Relaxed structures from a DFT study of the reaction Cl* + H* → HCl(g) (recombinative desorption) at facing atoms of two dimer rows (Si-Cl and Si-H) on otherwise clean Si(001)-2×1

They can include metastable forms and reference structures, such as a clean host or a free molecule. Learned potentials proposed many of the starting structures, and made any amorphous part.

A slab (ClH33Si112), relaxed in r2SCAN+rVV10 with the first 64 atoms held:
146
Lattice="15.3748 0 0 0 15.3748 0 0 0 22.5" pbc="T T F"
H 1.922 0.789 6
H 5.766 0.789 6
H 9.609 0.789 6
H 13.453 0.789 6
H 1.922 3.055 6
H 5.766 3.055 6
H 9.609 3.055 6
H 13.453 3.055 6
H 1.922 4.633 6
H 5.766 4.633 6
H 9.609 4.633 6
H 13.453 4.633 6
H 1.922 6.899 6
H 5.766 6.899 6
H 9.609 6.899 6
H 13.453 6.899 6
H 1.922 8.476 6
H 5.766 8.476 6
H 9.609 8.476 6
H 13.453 8.476 6
H 1.922 10.742 6
H 5.766 10.742 6
H 9.609 10.742 6
H 13.453 10.742 6
H 1.922 12.32 6
H 5.766 12.32 6
H 9.609 12.32 6
H 13.453 12.32 6
H 1.922 14.586 6
H 5.766 14.586 6
H 9.609 14.586 6
H 13.453 14.586 6
Si 1.922 1.922 6.968
Si 5.766 1.922 6.968
Si 9.609 1.922 6.968
Si 13.453 1.922 6.968
Si 1.922 5.766 6.968
Si 5.766 5.766 6.968
Si 9.609 5.766 6.968
Si 13.453 5.766 6.968
Si 1.922 9.609 6.968
Si 5.766 9.609 6.968
Si 9.609 9.609 6.968
Si 13.453 9.609 6.968
Si 1.922 13.453 6.968
Si 5.766 13.453 6.968
Si 9.609 13.453 6.968
Si 13.453 13.453 6.968
Si 0 1.922 8.327
Si 3.844 1.922 8.327
Si 7.687 1.922 8.327
Si 11.531 1.922 8.327
Si 0 5.766 8.327
Si 3.844 5.766 8.327
Si 7.687 5.766 8.327
Si 11.531 5.766 8.327
Si 0 9.609 8.327
Si 3.844 9.609 8.327
Si 7.687 9.609 8.327
Si 11.531 9.609 8.327
Si 0 13.453 8.327
Si 3.844 13.453 8.327
Si 7.687 13.453 8.327
Si 11.531 13.453 8.327
Si 3.913 0 9.68
Si 7.673 0 9.679
Si 11.59 0 9.68
Si 15.354 0 9.69
Si 3.866 3.848 9.692
Si 7.64 3.842 9.68
Si 11.539 3.841 9.682
Si 15.307 3.847 9.689
Si 3.917 7.687 9.678
Si 7.683 7.687 9.683
Si 11.586 7.687 9.678
Si 15.342 7.687 9.683
Si 3.866 11.527 9.692
Si 7.64 11.533 9.68
Si 11.539 11.534 9.682
Si 15.307 11.528 9.689
Si 1.959 0 10.937
Si 9.636 0 10.937
Si 1.948 7.688 10.915
Si 1.889 3.846 10.955
Si 9.585 3.853 10.956
Si 9.644 7.687 10.95
Si 1.889 11.529 10.954
Si 9.584 11.521 10.957
Si 5.798 0 11.136
Si 13.473 0 11.144
Si 5.754 3.84 11.132
Si 13.413 3.838 11.138
Si 5.802 7.687 11.134
Si 13.466 7.688 11.141
Si 5.754 11.534 11.132
Si 13.412 11.537 11.137
Si 1.928 1.92 12.279
Si 9.608 1.917 12.262
Si 1.924 5.794 12.271
Si 9.603 5.769 12.279
Si 1.925 9.581 12.271
Si 9.602 9.605 12.279
Si 1.927 13.455 12.278
Si 9.608 13.457 12.261
Si 5.787 1.92 12.543
Si 5.838 5.76 12.532
Si 13.394 5.759 12.54
Si 5.837 9.614 12.531
Si 13.394 9.616 12.539
Si 5.787 13.454 12.543
Si 13.427 1.92 12.554
Si 13.426 13.455 12.555
Si 3.8 5.792 13.748
Si 3.8 9.585 13.749
Si 3.763 1.802 13.804
Si 11.401 1.819 13.811
Si 0.091 2.011 13.794
Si 7.803 2.032 13.807
Si 0.053 5.64 13.772
Si 7.841 5.724 13.811
Si 11.396 5.899 13.835
Si 11.395 9.476 13.835
Si 7.84 9.649 13.811
Si 0.053 9.733 13.771
Si 7.803 13.341 13.807
Si 0.091 13.362 13.794
Si 3.762 13.575 13.803
Si 11.401 13.556 13.811
Si 1.002 -0.001 14.544
Si 8.672 -0.001 14.543
Si 2.85 3.81 14.531
Si 10.517 3.861 14.527
Si 10.517 11.514 14.528
Si 2.85 11.567 14.531
Si 0.781 7.687 14.553
Si 3.131 7.688 14.97
Si 8.455 7.686 14.978
Si 0.624 3.839 15.23
Si 8.3 3.864 15.233
Si 0.624 11.534 15.23
Si 8.3 11.509 15.233
Si 3.231 0.001 15.271
Si 10.895 0 15.269
Si 10.879 7.688 15.328
H 3.48 7.689 16.416
Cl 7.468 7.685 16.827

A slab (ClH35Si112), relaxed in r2SCAN+rVV10 with the first 64 atoms held:
148
Lattice="15.3748 0 0 0 15.3748 0 0 0 22.5" pbc="T T F"
H 1.922 0.789 6
H 5.766 0.789 6
H 9.609 0.789 6
H 13.453 0.789 6
H 1.922 3.055 6
H 5.766 3.055 6
H 9.609 3.055 6
H 13.453 3.055 6
H 1.922 4.633 6
H 5.766 4.633 6
H 9.609 4.633 6
H 13.453 4.633 6
H 1.922 6.899 6
H 5.766 6.899 6
H 9.609 6.899 6
H 13.453 6.899 6
H 1.922 8.476 6
H 5.766 8.476 6
H 9.609 8.476 6
H 13.453 8.476 6
H 1.922 10.742 6
H 5.766 10.742 6
H 9.609 10.742 6
H 13.453 10.742 6
H 1.922 12.32 6
H 5.766 12.32 6
H 9.609 12.32 6
H 13.453 12.32 6
H 1.922 14.586 6
H 5.766 14.586 6
H 9.609 14.586 6
H 13.453 14.586 6
Si 1.922 1.922 6.968
Si 5.766 1.922 6.968
Si 9.609 1.922 6.968
Si 13.453 1.922 6.968
Si 1.922 5.766 6.968
Si 5.766 5.766 6.968
Si 9.609 5.766 6.968
Si 13.453 5.766 6.968
Si 1.922 9.609 6.968
Si 5.766 9.609 6.968
Si 9.609 9.609 6.968
Si 13.453 9.609 6.968
Si 1.922 13.453 6.968
Si 5.766 13.453 6.968
Si 9.609 13.453 6.968
Si 13.453 13.453 6.968
Si 0 1.922 8.327
Si 3.844 1.922 8.327
Si 7.687 1.922 8.327
Si 11.531 1.922 8.327
Si 0 5.766 8.327
Si 3.844 5.766 8.327
Si 7.687 5.766 8.327
Si 11.531 5.766 8.327
Si 0 9.609 8.327
Si 3.844 9.609 8.327
Si 7.687 9.609 8.327
Si 11.531 9.609 8.327
Si 0 13.453 8.327
Si 3.844 13.453 8.327
Si 7.687 13.453 8.327
Si 11.531 13.453 8.327
Si 3.907 0 9.681
Si 7.672 0 9.689
Si 11.595 0 9.683
Si 15.359 0 9.689
Si 3.86 3.842 9.685
Si 7.634 3.843 9.686
Si 11.55 3.842 9.687
Si 15.322 3.843 9.686
Si 3.899 7.687 9.676
Si 7.659 7.687 9.678
Si 11.59 7.687 9.677
Si 15.348 7.687 9.678
Si 3.86 11.533 9.685
Si 7.633 11.532 9.686
Si 11.55 11.532 9.687
Si 15.321 11.532 9.685
Si 1.956 0 10.943
Si 9.643 0 10.945
Si 1.941 7.688 10.925
Si 9.629 7.688 10.923
Si 1.899 3.847 10.956
Si 9.588 3.849 10.956
Si 1.899 11.527 10.956
Si 9.587 11.526 10.956
Si 5.79 0 11.144
Si 13.479 0 11.147
Si 5.74 3.838 11.134
Si 13.431 3.838 11.138
Si 5.78 7.688 11.133
Si 13.471 7.688 11.137
Si 5.739 11.537 11.134
Si 13.431 11.537 11.137
Si 1.921 1.918 12.278
Si 9.606 1.92 12.278
Si 1.889 5.779 12.259
Si 9.58 5.782 12.259
Si 1.889 9.596 12.26
Si 9.58 9.593 12.259
Si 1.921 13.456 12.277
Si 9.606 13.455 12.277
Si 5.774 5.759 12.532
Si 13.473 5.759 12.538
Si 5.773 9.616 12.532
Si 13.472 9.616 12.538
Si 5.757 1.921 12.553
Si 13.448 1.921 12.557
Si 5.756 13.454 12.554
Si 13.447 13.454 12.558
Si 3.734 1.804 13.82
Si 11.421 1.807 13.82
Si 0.102 2.019 13.811
Si 7.783 2.022 13.807
Si 0.121 5.711 13.798
Si 7.798 5.703 13.785
Si 3.734 5.806 13.755
Si 11.428 5.805 13.755
Si 3.733 9.57 13.756
Si 11.428 9.571 13.755
Si 0.12 9.664 13.798
Si 7.798 9.671 13.785
Si 0.101 13.355 13.81
Si 7.784 13.353 13.806
Si 3.733 13.572 13.82
Si 11.42 13.568 13.82
Si 1 0 14.55
Si 2.805 3.814 14.535
Si 10.49 3.816 14.536
Si 2.804 11.562 14.536
Si 10.49 11.559 14.538
Si 8.667 0 14.553
Si 8.335 7.687 14.942
Si 0.652 7.687 14.978
Si 3.054 7.688 15.009
Si 10.745 7.688 15.001
Si 0.594 3.86 15.232
Si 8.277 3.863 15.228
Si 0.593 11.514 15.233
Si 8.276 11.512 15.228
Si 3.224 0.001 15.289
Si 10.893 0 15.276
H 0.144 7.687 16.382
H 3.626 7.688 16.385
H 11.273 7.688 16.394
Cl 7.574 7.687 16.878

A slab (ClH33Si112), relaxed in r2SCAN+rVV10 with the first 64 atoms held:
146
Lattice="15.3748 0 0 0 15.3748 0 0 0 22.5" pbc="T T F"
H 1.922 0.789 6
H 5.766 0.789 6
H 9.609 0.789 6
H 13.453 0.789 6
H 1.922 3.055 6
H 5.766 3.055 6
H 9.609 3.055 6
H 13.453 3.055 6
H 1.922 4.633 6
H 5.766 4.633 6
H 9.609 4.633 6
H 13.453 4.633 6
H 1.922 6.899 6
H 5.766 6.899 6
H 9.609 6.899 6
H 13.453 6.899 6
H 1.922 8.476 6
H 5.766 8.476 6
H 9.609 8.476 6
H 13.453 8.476 6
H 1.922 10.742 6
H 5.766 10.742 6
H 9.609 10.742 6
H 13.453 10.742 6
H 1.922 12.32 6
H 5.766 12.32 6
H 9.609 12.32 6
H 13.453 12.32 6
H 1.922 14.586 6
H 5.766 14.586 6
H 9.609 14.586 6
H 13.453 14.586 6
Si 1.922 1.922 6.968
Si 5.766 1.922 6.968
Si 9.609 1.922 6.968
Si 13.453 1.922 6.968
Si 1.922 5.766 6.968
Si 5.766 5.766 6.968
Si 9.609 5.766 6.968
Si 13.453 5.766 6.968
Si 1.922 9.609 6.968
Si 5.766 9.609 6.968
Si 9.609 9.609 6.968
Si 13.453 9.609 6.968
Si 1.922 13.453 6.968
Si 5.766 13.453 6.968
Si 9.609 13.453 6.968
Si 13.453 13.453 6.968
Si 0 1.922 8.327
Si 3.844 1.922 8.327
Si 7.687 1.922 8.327
Si 11.531 1.922 8.327
Si 0 5.766 8.327
Si 3.844 5.766 8.327
Si 7.687 5.766 8.327
Si 11.531 5.766 8.327
Si 0 9.609 8.327
Si 3.844 9.609 8.327
Si 7.687 9.609 8.327
Si 11.531 9.609 8.327
Si 0 13.453 8.327
Si 3.844 13.453 8.327
Si 7.687 13.453 8.327
Si 11.531 13.453 8.327
Si 3.908 0 9.681
Si 7.669 0 9.687
Si 11.594 0 9.681
Si 15.359 0 9.687
Si 3.86 3.842 9.685
Si 7.633 3.843 9.684
Si 11.547 3.843 9.686
Si 15.325 3.843 9.686
Si 3.897 7.687 9.681
Si 7.663 7.687 9.682
Si 11.588 7.687 9.678
Si 15.35 7.687 9.679
Si 3.861 11.533 9.685
Si 7.633 11.532 9.684
Si 11.548 11.532 9.686
Si 15.325 11.532 9.686
Si 1.955 0 10.941
Si 9.64 0 10.939
Si 1.938 7.688 10.937
Si 9.632 7.687 10.933
Si 1.902 3.846 10.959
Si 9.585 3.848 10.956
Si 1.902 11.529 10.96
Si 9.585 11.527 10.955
Si 5.79 0 11.145
Si 13.478 0 11.142
Si 5.74 3.835 11.132
Si 13.431 3.836 11.132
Si 5.781 7.688 11.136
Si 13.471 7.688 11.134
Si 5.74 11.54 11.132
Si 13.43 11.539 11.132
Si 1.921 1.916 12.276
Si 9.606 1.917 12.273
Si 1.893 5.778 12.27
Si 9.576 5.78 12.27
Si 1.894 9.597 12.271
Si 9.575 9.595 12.269
Si 1.921 13.459 12.276
Si 9.606 13.458 12.272
Si 5.775 5.754 12.531
Si 13.472 5.758 12.53
Si 5.775 9.621 12.53
Si 13.472 9.617 12.53
Si 5.758 1.92 12.555
Si 13.446 1.92 12.551
Si 5.758 13.455 12.556
Si 13.446 13.455 12.552
Si 3.733 1.799 13.82
Si 11.42 1.804 13.812
Si 0.099 2.017 13.804
Si 7.787 2.023 13.807
Si 0.109 5.696 13.797
Si 7.792 5.694 13.791
Si 3.742 5.8 13.76
Si 11.44 5.799 13.761
Si 3.742 9.575 13.76
Si 11.439 9.577 13.76
Si 0.109 9.679 13.798
Si 7.792 9.681 13.791
Si 0.099 13.358 13.803
Si 7.788 13.352 13.806
Si 3.733 13.575 13.82
Si 11.419 13.571 13.812
Si 0.988 0 14.547
Si 8.68 0 14.545
Si 2.808 3.809 14.533
Si 10.493 3.814 14.536
Si 2.808 11.566 14.533
Si 10.492 11.562 14.537
Si 0.673 7.688 14.898
Si 8.314 7.688 14.936
Si 10.719 7.688 14.941
Si 3.057 7.687 15.003
Si 0.596 3.85 15.229
Si 8.28 3.858 15.237
Si 0.596 11.525 15.229
Si 8.279 11.517 15.238
Si 3.211 0 15.289
Si 10.904 0 15.278
H 3.612 7.687 16.385
Cl 7.555 7.688 16.872
